Relaxed structures from a DFT study of these cases:
- benzaldehyde adsorbed on bare TiN(100)
- the reaction benzaldehyde → C7H6O* (in which its C bonds to the surface's N) on bare TiN(100)
- the reaction benzaldehyde → C7H5O* + H* (by C-H scission, on the surface's metal atoms) on bare TiN(100)
- the reaction benzaldehyde → C7H5O* + H* (by C-H scission, with the H going to the surface's N) on bare TiN(100)

They can include metastable forms and reference structures, such as a clean host or a free molecule. Learned potentials proposed many of the starting structures, and made any amorphous part.

A slab (C7H6N52OTi52), relaxed in r2SCAN+rVV10 with the first 52 atoms held:
118
Lattice="10.77 0 0 0 10.77 0 0 0 27.5" pbc="T T F"
N 0 0 6
Ti 2.071 0.414 6
N 4.142 0.828 6
Ti 6.214 1.243 6
N 8.285 1.657 6
Ti 10.356 2.071 6
N 1.657 2.485 6
Ti 3.728 2.9 6
N 5.799 3.314 6
Ti 7.87 3.728 6
N 9.942 4.142 6
Ti 1.243 4.557 6
N 3.314 4.971 6
Ti 5.385 5.385 6
N 7.456 5.799 6
Ti 9.527 6.214 6
N 0.828 6.628 6
Ti 2.9 7.042 6
N 4.971 7.456 6
Ti 7.042 7.87 6
N 9.113 8.285 6
Ti 0.414 8.699 6
N 2.485 9.113 6
Ti 4.557 9.527 6
N 6.628 9.942 6
Ti 8.699 10.356 6
Ti 0 0 8.112
N 2.071 0.414 8.112
Ti 4.142 0.828 8.112
N 6.214 1.243 8.112
Ti 8.285 1.657 8.112
N 10.356 2.071 8.112
Ti 1.657 2.485 8.112
N 3.728 2.9 8.112
Ti 5.799 3.314 8.112
N 7.87 3.728 8.112
Ti 9.942 4.142 8.112
N 1.243 4.557 8.112
Ti 3.314 4.971 8.112
N 5.385 5.385 8.112
Ti 7.456 5.799 8.112
N 9.527 6.214 8.112
Ti 0.828 6.628 8.112
N 2.9 7.042 8.112
Ti 4.971 7.456 8.112
N 7.042 7.87 8.112
Ti 9.113 8.285 8.112
N 0.414 8.699 8.112
Ti 2.485 9.113 8.112
N 4.557 9.527 8.112
Ti 6.628 9.942 8.112
N 8.699 10.356 8.112
Ti 2.08 0.404 10.231
N 4.147 0.825 10.241
Ti 6.217 1.237 10.229
N 8.287 1.65 10.242
Ti 10.356 2.068 10.223
N 1.657 2.485 10.239
Ti 3.726 2.905 10.229
N 5.796 3.318 10.243
Ti 7.865 3.733 10.228
N 9.94 4.148 10.24
Ti 1.244 4.57 10.232
N 3.312 4.973 10.247
Ti 5.372 5.405 10.246
N 7.453 5.802 10.246
Ti 9.525 6.245 10.219
N 0.828 6.627 10.247
Ti 2.897 7.051 10.209
Ti 7.056 7.872 10.245
Ti 0.411 8.685 10.216
N 2.485 9.114 10.242
Ti 4.561 9.507 10.242
N 6.633 9.937 10.25
Ti 8.707 10.322 10.232
N 0.004 10.767 10.236
N 4.975 7.458 10.263
N 9.115 8.284 10.283
Ti 0.004 0.009 12.225
Ti 4.146 0.829 12.234
Ti 8.284 1.662 12.234
Ti 1.658 2.488 12.233
Ti 5.795 3.317 12.238
Ti 9.939 4.131 12.224
Ti 7.446 5.809 12.238
Ti 6.646 9.926 12.247
Ti 3.303 4.978 12.27
N 9.506 6.186 12.293
Ti 0.852 6.618 12.328
N 2.902 7.043 12.258
Ti 4.924 7.454 12.339
N 0.429 8.722 12.252
Ti 2.487 9.113 12.301
N 2.074 0.42 12.392
N 6.218 1.244 12.391
N 10.355 2.071 12.387
N 3.727 2.898 12.395
N 7.869 3.725 12.392
N 1.228 4.546 12.379
N 5.386 5.379 12.393
N 7.054 7.869 12.397
N 4.573 9.549 12.357
N 8.711 10.353 12.397
Ti 9.169 8.28 12.545
O 9.725 8.024 14.397
C 10.665 7.095 14.626
H 10.288 6.091 14.845
C 1.268 7.283 14.806
C 1.957 8.566 14.793
C 4.156 7.471 14.895
C 3.337 8.628 14.886
H 1.364 9.467 14.906
H 3.806 9.601 14.982
C 2.118 6.131 15.06
C 3.485 6.228 15.095
H 1.638 5.175 15.247
H 5.207 7.565 15.154
H 4.073 5.342 15.32

A slab (C7H6N52OTi52), relaxed in r2SCAN+rVV10 with the first 52 atoms held:
118
Lattice="10.77 0 0 0 10.77 0 0 0 27.5" pbc="T T F"
N 0 0 6
Ti 2.071 0.414 6
N 4.142 0.828 6
Ti 6.214 1.243 6
N 8.285 1.657 6
Ti 10.356 2.071 6
N 1.657 2.485 6
Ti 3.728 2.9 6
N 5.799 3.314 6
Ti 7.87 3.728 6
N 9.942 4.142 6
Ti 1.243 4.557 6
N 3.314 4.971 6
Ti 5.385 5.385 6
N 7.456 5.799 6
Ti 9.527 6.214 6
N 0.828 6.628 6
Ti 2.9 7.042 6
N 4.971 7.456 6
Ti 7.042 7.87 6
N 9.113 8.285 6
Ti 0.414 8.699 6
N 2.485 9.113 6
Ti 4.557 9.527 6
N 6.628 9.942 6
Ti 8.699 10.356 6
Ti 0 0 8.112
N 2.071 0.414 8.112
Ti 4.142 0.828 8.112
N 6.214 1.243 8.112
Ti 8.285 1.657 8.112
N 10.356 2.071 8.112
Ti 1.657 2.485 8.112
N 3.728 2.9 8.112
Ti 5.799 3.314 8.112
N 7.87 3.728 8.112
Ti 9.942 4.142 8.112
N 1.243 4.557 8.112
Ti 3.314 4.971 8.112
N 5.385 5.385 8.112
Ti 7.456 5.799 8.112
N 9.527 6.214 8.112
Ti 0.828 6.628 8.112
N 2.9 7.042 8.112
Ti 4.971 7.456 8.112
N 7.042 7.87 8.112
Ti 9.113 8.285 8.112
N 0.414 8.699 8.112
Ti 2.485 9.113 8.112
N 4.557 9.527 8.112
Ti 6.628 9.942 8.112
N 8.699 10.356 8.112
N 0.001 -0.001 10.241
Ti 2.07 0.427 10.236
N 4.141 0.829 10.246
Ti 6.211 1.242 10.23
N 8.287 1.651 10.244
Ti 10.366 2.079 10.234
Ti 3.71 2.903 10.246
N 5.796 3.314 10.243
Ti 7.88 3.73 10.231
N 9.939 4.144 10.242
Ti 1.234 4.554 10.209
N 3.311 4.97 10.247
Ti 5.378 5.384 10.23
N 7.457 5.797 10.237
Ti 9.54 6.225 10.217
N 0.83 6.628 10.249
Ti 2.887 7.034 10.233
N 4.977 7.455 10.244
Ti 7.073 7.873 10.232
Ti 0.392 8.687 10.216
N 2.484 9.114 10.242
Ti 4.566 9.526 10.228
N 6.633 9.94 10.247
Ti 8.704 10.331 10.233
N 1.654 2.487 10.257
N 9.116 8.281 10.282
Ti -0.001 0.002 12.23
Ti 4.138 0.83 12.244
Ti 8.28 1.666 12.232
Ti 5.794 3.318 12.237
Ti 7.452 5.792 12.226
Ti 4.965 7.45 12.235
Ti 2.496 9.117 12.225
Ti 6.642 9.932 12.245
Ti 1.644 2.514 12.331
Ti 9.944 4.14 12.3
N 1.243 4.555 12.256
Ti 3.304 4.977 12.269
N 9.512 6.191 12.252
Ti 0.847 6.607 12.335
N 0.433 8.728 12.288
N 2.072 0.412 12.401
N 6.215 1.239 12.391
N 10.339 2.052 12.354
N 3.734 2.899 12.393
N 7.864 3.723 12.395
N 5.384 5.386 12.393
N 2.906 7.058 12.383
N 7.05 7.861 12.394
N 4.562 9.528 12.389
N 8.704 10.345 12.392
Ti 9.137 8.244 12.54
O 9.589 7.834 14.392
C 0.037 7.32 14.62
C 10.236 4.853 14.797
C 0.387 5.981 14.808
H 0.819 8.053 14.842
C 1.318 3.241 14.9
C 10.706 3.555 14.889
H 9.176 5.056 14.906
H 9.987 2.748 14.984
C 2.21 4.336 15.1
C 1.776 5.637 15.062
H 1.634 2.234 15.155
H 2.475 6.446 15.25
H 3.253 4.133 15.327

A slab (C7H6N52OTi52), relaxed in r2SCAN+rVV10 with the first 52 atoms held:
118
Lattice="10.77 0 0 0 10.77 0 0 0 27.5" pbc="T T F"
N 0 0 6
Ti 2.071 0.414 6
N 4.142 0.828 6
Ti 6.214 1.243 6
N 8.285 1.657 6
Ti 10.356 2.071 6
N 1.657 2.485 6
Ti 3.728 2.9 6
N 5.799 3.314 6
Ti 7.87 3.728 6
N 9.942 4.142 6
Ti 1.243 4.557 6
N 3.314 4.971 6
Ti 5.385 5.385 6
N 7.456 5.799 6
Ti 9.527 6.214 6
N 0.828 6.628 6
Ti 2.9 7.042 6
N 4.971 7.456 6
Ti 7.042 7.87 6
N 9.113 8.285 6
Ti 0.414 8.699 6
N 2.485 9.113 6
Ti 4.557 9.527 6
N 6.628 9.942 6
Ti 8.699 10.356 6
Ti 0 0 8.112
N 2.071 0.414 8.112
Ti 4.142 0.828 8.112
N 6.214 1.243 8.112
Ti 8.285 1.657 8.112
N 10.356 2.071 8.112
Ti 1.657 2.485 8.112
N 3.728 2.9 8.112
Ti 5.799 3.314 8.112
N 7.87 3.728 8.112
Ti 9.942 4.142 8.112
N 1.243 4.557 8.112
Ti 3.314 4.971 8.112
N 5.385 5.385 8.112
Ti 7.456 5.799 8.112
N 9.527 6.214 8.112
Ti 0.828 6.628 8.112
N 2.9 7.042 8.112
Ti 4.971 7.456 8.112
N 7.042 7.87 8.112
Ti 9.113 8.285 8.112
N 0.414 8.699 8.112
Ti 2.485 9.113 8.112
N 4.557 9.527 8.112
Ti 6.628 9.942 8.112
N 8.699 10.356 8.112
Ti 2.073 0.395 10.238
N 4.142 0.824 10.238
Ti 6.216 1.239 10.215
N 8.284 1.658 10.233
Ti 10.353 2.073 10.215
N 1.655 2.483 10.24
Ti 3.723 2.911 10.227
N 5.796 3.318 10.236
Ti 7.868 3.728 10.216
N 9.943 4.144 10.237
Ti 1.25 4.575 10.24
N 3.312 4.975 10.235
Ti 5.37 5.406 10.227
N 7.459 5.8 10.24
Ti 9.542 6.218 10.239
N 0.837 6.63 10.24
Ti 2.906 7.044 10.215
Ti 7.029 7.87 10.217
N 9.111 8.286 10.236
Ti 0.429 8.69 10.226
N 2.49 9.105 10.242
Ti 4.551 9.498 10.23
N 6.627 9.941 10.238
Ti 8.701 10.358 10.217
N 0 10.769 10.235
N 4.969 7.456 10.287
Ti 10.75 -0.001 12.23
Ti 4.151 0.855 12.226
Ti 8.287 1.661 12.229
Ti 1.646 2.459 12.234
Ti 5.814 3.305 12.225
Ti 9.942 4.128 12.23
Ti 3.308 4.876 12.237
Ti 7.48 5.779 12.233
Ti 9.096 8.298 12.23
Ti 6.631 9.974 12.231
N 5.397 5.367 12.333
Ti 0.724 6.637 12.263
N 0.402 8.708 12.336
Ti 2.453 9.207 12.261
N 4.562 9.554 12.346
N 2.066 0.425 12.405
N 6.22 1.246 12.387
N 10.349 2.072 12.388
N 3.733 2.892 12.406
N 7.87 3.723 12.387
N 1.233 4.546 12.387
N 9.512 6.208 12.404
Ti 5.105 7.489 12.421
N 7.053 7.879 12.411
N 8.698 10.365 12.388
N 2.884 7.006 12.549
C 3.253 6.816 14.01
H 3.212 5.704 14.271
O 4.487 7.312 14.268
C 2.129 7.49 14.769
H 0.866 5.75 14.856
H 3.206 9.333 14.918
C 0.924 6.826 15.007
C 2.237 8.856 15.04
C 10.583 7.541 15.458
C 1.123 9.562 15.49
H 9.648 7.023 15.636
C 10.678 8.91 15.684
H 1.208 10.624 15.693
H 9.811 9.464 16.026

A slab (C7H6N52OTi52), relaxed in r2SCAN+rVV10 with the first 52 atoms held:
118
Lattice="10.77 0 0 0 10.77 0 0 0 27.5" pbc="T T F"
N 0 0 6
Ti 2.071 0.414 6
N 4.142 0.828 6
Ti 6.214 1.243 6
N 8.285 1.657 6
Ti 10.356 2.071 6
N 1.657 2.485 6
Ti 3.728 2.9 6
N 5.799 3.314 6
Ti 7.87 3.728 6
N 9.942 4.142 6
Ti 1.243 4.557 6
N 3.314 4.971 6
Ti 5.385 5.385 6
N 7.456 5.799 6
Ti 9.527 6.214 6
N 0.828 6.628 6
Ti 2.9 7.042 6
N 4.971 7.456 6
Ti 7.042 7.87 6
N 9.113 8.285 6
Ti 0.414 8.699 6
N 2.485 9.113 6
Ti 4.557 9.527 6
N 6.628 9.942 6
Ti 8.699 10.356 6
Ti 0 0 8.112
N 2.071 0.414 8.112
Ti 4.142 0.828 8.112
N 6.214 1.243 8.112
Ti 8.285 1.657 8.112
N 10.356 2.071 8.112
Ti 1.657 2.485 8.112
N 3.728 2.9 8.112
Ti 5.799 3.314 8.112
N 7.87 3.728 8.112
Ti 9.942 4.142 8.112
N 1.243 4.557 8.112
Ti 3.314 4.971 8.112
N 5.385 5.385 8.112
Ti 7.456 5.799 8.112
N 9.527 6.214 8.112
Ti 0.828 6.628 8.112
N 2.9 7.042 8.112
Ti 4.971 7.456 8.112
N 7.042 7.87 8.112
Ti 9.113 8.285 8.112
N 0.414 8.699 8.112
Ti 2.485 9.113 8.112
N 4.557 9.527 8.112
Ti 6.628 9.942 8.112
N 8.699 10.356 8.112
N 0.002 0.003 10.245
Ti 2.086 0.398 10.218
Ti 6.194 1.239 10.232
N 8.283 1.656 10.243
Ti 10.368 2.069 10.229
N 1.658 2.485 10.246
Ti 3.719 2.874 10.245
N 5.796 3.307 10.248
Ti 7.871 3.725 10.23
N 9.943 4.144 10.243
Ti 1.247 4.558 10.228
N 3.315 4.971 10.244
Ti 5.385 5.375 10.226
N 7.456 5.798 10.241
Ti 9.528 6.218 10.23
N 0.829 6.632 10.243
Ti 2.896 7.065 10.22
N 4.972 7.457 10.24
Ti 7.044 7.872 10.23
N 9.12 8.29 10.245
Ti 0.436 8.714 10.233
Ti 4.53 9.542 10.218
N 6.623 9.942 10.244
Ti 8.705 10.358 10.227
N 4.137 0.825 10.267
N 2.488 9.11 10.275
N 2.034 0.419 12.211
Ti 8.291 1.657 12.237
Ti 5.793 3.299 12.246
Ti 9.943 4.138 12.243
Ti 3.32 4.969 12.233
Ti 7.458 5.795 12.237
Ti 0.828 6.628 12.237
Ti 4.985 7.455 12.228
Ti 9.107 8.29 12.237
Ti 6.634 9.95 12.233
Ti 0.005 0.024 12.275
N 10.352 2.083 12.335
Ti 1.648 2.521 12.284
N 4.597 9.514 12.296
Ti 4.097 0.809 12.405
N 6.206 1.235 12.402
N 3.73 2.9 12.393
N 7.87 3.726 12.393
N 1.244 4.57 12.379
N 5.388 5.381 12.39
N 9.527 6.217 12.391
N 2.907 7.043 12.383
N 7.046 7.868 12.391
N 0.415 8.694 12.377
N 8.699 10.357 12.39
Ti 2.497 9.087 12.54
O 2.789 9.563 14.311
C 3.157 0.125 14.54
C 1.998 0.941 14.89
H 0.631 10.047 14.905
C 0.702 0.359 14.97
H 3.045 2.823 15.031
C 2.074 2.341 15.071
H 3.989 0.211 15.252
C 10.354 1.121 15.304
H 9.393 0.626 15.414
C 0.94 3.092 15.38
C 10.457 2.493 15.508
H 1.045 4.161 15.535
H 9.587 3.084 15.768

A slab (C7H6N52OTi52), relaxed in r2SCAN+rVV10 with the first 52 atoms held:
118
Lattice="10.77 0 0 0 10.77 0 0 0 27.5" pbc="T T F"
N 0 0 6
Ti 2.071 0.414 6
N 4.142 0.828 6
Ti 6.214 1.243 6
N 8.285 1.657 6
Ti 10.356 2.071 6
N 1.657 2.485 6
Ti 3.728 2.9 6
N 5.799 3.314 6
Ti 7.87 3.728 6
N 9.942 4.142 6
Ti 1.243 4.557 6
N 3.314 4.971 6
Ti 5.385 5.385 6
N 7.456 5.799 6
Ti 9.527 6.214 6
N 0.828 6.628 6
Ti 2.9 7.042 6
N 4.971 7.456 6
Ti 7.042 7.87 6
N 9.113 8.285 6
Ti 0.414 8.699 6
N 2.485 9.113 6
Ti 4.557 9.527 6
N 6.628 9.942 6
Ti 8.699 10.356 6
Ti 0 0 8.112
N 2.071 0.414 8.112
Ti 4.142 0.828 8.112
N 6.214 1.243 8.112
Ti 8.285 1.657 8.112
N 10.356 2.071 8.112
Ti 1.657 2.485 8.112
N 3.728 2.9 8.112
Ti 5.799 3.314 8.112
N 7.87 3.728 8.112
Ti 9.942 4.142 8.112
N 1.243 4.557 8.112
Ti 3.314 4.971 8.112
N 5.385 5.385 8.112
Ti 7.456 5.799 8.112
N 9.527 6.214 8.112
Ti 0.828 6.628 8.112
N 2.9 7.042 8.112
Ti 4.971 7.456 8.112
N 7.042 7.87 8.112
Ti 9.113 8.285 8.112
N 0.414 8.699 8.112
Ti 2.485 9.113 8.112
N 4.557 9.527 8.112
Ti 6.628 9.942 8.112
N 8.699 10.356 8.112
N 0.002 0.004 10.242
Ti 2.072 0.423 10.229
N 4.14 0.834 10.246
Ti 6.211 1.241 10.232
N 8.283 1.661 10.242
Ti 10.352 2.085 10.238
N 1.656 2.489 10.246
Ti 3.721 2.937 10.221
N 5.798 3.315 10.243
Ti 7.87 3.733 10.23
Ti 1.268 4.572 10.227
Ti 5.349 5.378 10.228
N 7.453 5.798 10.249
Ti 9.543 6.206 10.225
N 0.828 6.63 10.244
Ti 2.895 6.997 10.241
N 4.968 7.451 10.245
Ti 7.045 7.867 10.232
N 9.116 8.284 10.242
Ti 0.42 8.693 10.23
N 2.488 9.105 10.247
Ti 4.555 9.517 10.229
N 6.627 9.938 10.241
Ti 8.7 10.359 10.227
N 9.946 4.144 10.251
N 3.314 4.969 10.261
Ti 0.003 0.005 12.236
Ti 4.147 0.815 12.235
Ti 8.285 1.661 12.239
Ti 1.658 2.489 12.246
Ti 5.799 3.33 12.235
N 1.21 4.565 12.248
Ti 7.475 5.804 12.24
Ti 4.965 7.433 12.24
Ti 9.115 8.283 12.238
Ti 2.484 9.13 12.236
Ti 6.627 9.936 12.238
N 3.737 2.895 12.349
Ti 9.936 4.147 12.288
N 5.402 5.388 12.341
N 9.524 6.217 12.331
Ti 0.82 6.636 12.293
N 2.901 7.043 12.348
N 2.077 0.418 12.394
N 6.211 1.24 12.391
N 10.356 2.068 12.393
N 7.862 3.727 12.388
N 7.043 7.866 12.393
N 0.419 8.712 12.381
N 4.555 9.524 12.39
N 8.698 10.357 12.39
Ti 3.262 4.915 12.728
O 3.638 5.107 14.574
C 2.511 4.361 14.741
C 1.245 4.97 14.986
C 1.059 6.377 14.99
H 1.941 7.008 14.954
H 0.172 3.09 15.092
H 2.647 3.325 15.068
C 0.072 4.172 15.094
C 10.571 6.933 15.243
C 9.597 4.745 15.327
H 10.484 8.013 15.318
C 9.449 6.132 15.428
H 8.735 4.1 15.461
H 8.48 6.57 15.636

A slab (C7H6N52OTi52), relaxed in r2SCAN+rVV10 with the first 52 atoms held:
118
Lattice="10.77 0 0 0 10.77 0 0 0 27.5" pbc="T T F"
N 0 0 6
Ti 2.071 0.414 6
N 4.142 0.828 6
Ti 6.214 1.243 6
N 8.285 1.657 6
Ti 10.356 2.071 6
N 1.657 2.485 6
Ti 3.728 2.9 6
N 5.799 3.314 6
Ti 7.87 3.728 6
N 9.942 4.142 6
Ti 1.243 4.557 6
N 3.314 4.971 6
Ti 5.385 5.385 6
N 7.456 5.799 6
Ti 9.527 6.214 6
N 0.828 6.628 6
Ti 2.9 7.042 6
N 4.971 7.456 6
Ti 7.042 7.87 6
N 9.113 8.285 6
Ti 0.414 8.699 6
N 2.485 9.113 6
Ti 4.557 9.527 6
N 6.628 9.942 6
Ti 8.699 10.356 6
Ti 0 0 8.112
N 2.071 0.414 8.112
Ti 4.142 0.828 8.112
N 6.214 1.243 8.112
Ti 8.285 1.657 8.112
N 10.356 2.071 8.112
Ti 1.657 2.485 8.112
N 3.728 2.9 8.112
Ti 5.799 3.314 8.112
N 7.87 3.728 8.112
Ti 9.942 4.142 8.112
N 1.243 4.557 8.112
Ti 3.314 4.971 8.112
N 5.385 5.385 8.112
Ti 7.456 5.799 8.112
N 9.527 6.214 8.112
Ti 0.828 6.628 8.112
N 2.9 7.042 8.112
Ti 4.971 7.456 8.112
N 7.042 7.87 8.112
Ti 9.113 8.285 8.112
N 0.414 8.699 8.112
Ti 2.485 9.113 8.112
N 4.557 9.527 8.112
Ti 6.628 9.942 8.112
N 8.699 10.356 8.112
Ti 2.072 0.413 10.228
N 4.143 0.828 10.24
Ti 6.214 1.245 10.227
N 8.285 1.653 10.244
Ti 10.354 2.066 10.224
N 1.656 2.484 10.24
Ti 3.728 2.9 10.227
N 5.8 3.315 10.24
Ti 7.872 3.733 10.223
N 9.94 4.146 10.242
Ti 1.241 4.554 10.225
N 3.313 4.971 10.24
Ti 5.385 5.386 10.228
N 7.456 5.801 10.243
Ti 9.523 6.238 10.236
N 0.827 6.627 10.244
Ti 2.896 7.042 10.226
N 4.975 7.457 10.242
Ti 7.061 7.875 10.228
Ti 0.395 8.695 10.226
N 2.482 9.111 10.242
Ti 4.56 9.526 10.224
N 6.629 9.942 10.243
Ti 8.703 10.331 10.234
N 0 10.767 10.244
N 9.114 8.286 10.258
Ti 4.141 0.828 12.237
Ti 8.284 1.661 12.236
Ti 1.655 2.483 12.236
Ti 5.8 3.313 12.236
Ti 9.94 4.141 12.235
Ti 3.314 4.97 12.236
Ti 7.455 5.795 12.237
Ti 0.829 6.625 12.239
Ti 4.965 7.454 12.233
Ti 2.489 9.113 12.234
Ti 6.626 9.949 12.238
Ti -0.001 10.769 12.239
N 2.072 0.413 12.391
N 6.212 1.246 12.387
N 10.356 2.07 12.389
N 3.727 2.899 12.39
N 7.869 3.727 12.388
N 1.243 4.553 12.388
N 5.384 5.385 12.39
N 9.532 6.19 12.373
N 2.901 7.04 12.39
N 7.029 7.866 12.358
Ti 9.124 8.284 12.416
N 0.432 8.698 12.361
N 4.558 9.527 12.393
N 8.69 10.377 12.357
O 9.079 8.379 14.408
H 7.119 8.73 14.867
C 8.156 8.671 15.232
H 10.521 8.593 16.508
C 8.393 8.907 16.615
H 6.314 9.274 17.056
C 9.693 8.834 17.164
C 7.315 9.218 17.471
C 9.893 9.065 18.511
C 7.528 9.448 18.816
H 0.123 9.006 18.924
C 8.818 9.373 19.346
H 6.691 9.686 19.461
H 8.983 9.554 20.401

A slab (C7H6N52OTi52), relaxed in r2SCAN+rVV10 with the first 52 atoms held:
118
Lattice="10.77 0 0 0 10.77 0 0 0 27.5" pbc="T T F"
N 0 0 6
Ti 2.071 0.414 6
N 4.142 0.828 6
Ti 6.213 1.243 6
N 8.285 1.657 6
Ti 10.356 2.071 6
N 1.657 2.485 6
Ti 3.728 2.9 6
N 5.799 3.314 6
Ti 7.87 3.728 6
N 9.941 4.142 6
Ti 1.243 4.557 6
N 3.314 4.971 6
Ti 5.385 5.385 6
N 7.456 5.799 6
Ti 9.527 6.213 6
N 0.828 6.628 6
Ti 2.9 7.042 6
N 4.971 7.456 6
Ti 7.042 7.87 6
N 9.113 8.285 6
Ti 0.414 8.699 6
N 2.485 9.113 6
Ti 4.557 9.527 6
N 6.628 9.941 6
Ti 8.699 10.356 6
Ti 0 0 8.112
N 2.071 0.414 8.112
Ti 4.142 0.828 8.112
N 6.213 1.243 8.112
Ti 8.285 1.657 8.112
N 10.356 2.071 8.112
Ti 1.657 2.485 8.112
N 3.728 2.9 8.112
Ti 5.799 3.314 8.112
N 7.87 3.728 8.112
Ti 9.941 4.142 8.112
N 1.243 4.557 8.112
Ti 3.314 4.971 8.112
N 5.385 5.385 8.112
Ti 7.456 5.799 8.112
N 9.527 6.213 8.112
Ti 0.828 6.628 8.112
N 2.9 7.042 8.112
Ti 4.971 7.456 8.112
N 7.042 7.87 8.112
Ti 9.113 8.285 8.112
N 0.414 8.699 8.112
Ti 2.485 9.113 8.112
N 4.557 9.527 8.112
Ti 6.628 9.941 8.112
N 8.699 10.356 8.112
N 0 0.001 10.246
Ti 2.061 0.422 10.229
N 4.146 0.831 10.245
Ti 6.235 1.248 10.222
Ti 10.336 2.079 10.218
N 1.655 2.485 10.245
Ti 3.724 2.898 10.226
N 5.802 3.317 10.237
Ti 7.895 3.709 10.218
Ti 1.225 4.539 10.244
N 3.31 4.969 10.241
Ti 5.388 5.389 10.227
N 7.46 5.798 10.245
Ti 9.531 6.193 10.234
N 0.826 6.621 10.248
Ti 2.895 7.041 10.228
N 4.97 7.459 10.24
Ti 7.046 7.881 10.227
N 9.114 8.288 10.248
Ti 0.411 8.697 10.23
N 2.482 9.114 10.242
Ti 4.554 9.531 10.231
N 6.63 9.946 10.245
Ti 8.703 10.384 10.233
N 8.281 1.658 10.276
N 9.942 4.137 10.268
Ti 4.131 0.827 12.241
N 10.374 2.038 12.212
Ti 5.792 3.324 12.225
Ti 3.315 4.974 12.234
Ti 7.459 5.811 12.233
Ti 0.82 6.615 12.245
Ti 4.97 7.458 12.237
Ti 9.118 8.286 12.237
Ti 2.482 9.112 12.239
Ti 6.629 9.944 12.24
Ti 0.018 0.014 12.276
N 2.082 0.414 12.335
Ti 1.693 2.492 12.283
N 7.843 3.762 12.295
N 6.213 1.249 12.383
N 3.737 2.906 12.377
Ti 9.942 4.094 12.405
N 1.241 4.558 12.392
N 5.385 5.391 12.389
N 9.522 6.205 12.403
N 2.899 7.042 12.392
N 7.041 7.875 12.39
N 0.414 8.693 12.39
N 4.555 9.529 12.394
N 8.694 10.353 12.38
Ti 8.258 1.658 12.541
O 8.583 2.111 14.312
C 9.671 2.963 14.541
H 9.859 0.307 14.913
C 0.1 2.208 14.893
C 0.06 0.788 14.975
H 1.435 3.898 15.027
C 1.363 2.816 15.072
C 1.194 0.049 15.309
H 9.43 3.766 15.25
C 2.493 2.059 15.38
H 1.108 9.742 15.42
C 2.422 0.672 15.51
H 3.44 2.566 15.532
H 3.303 0.097 15.769
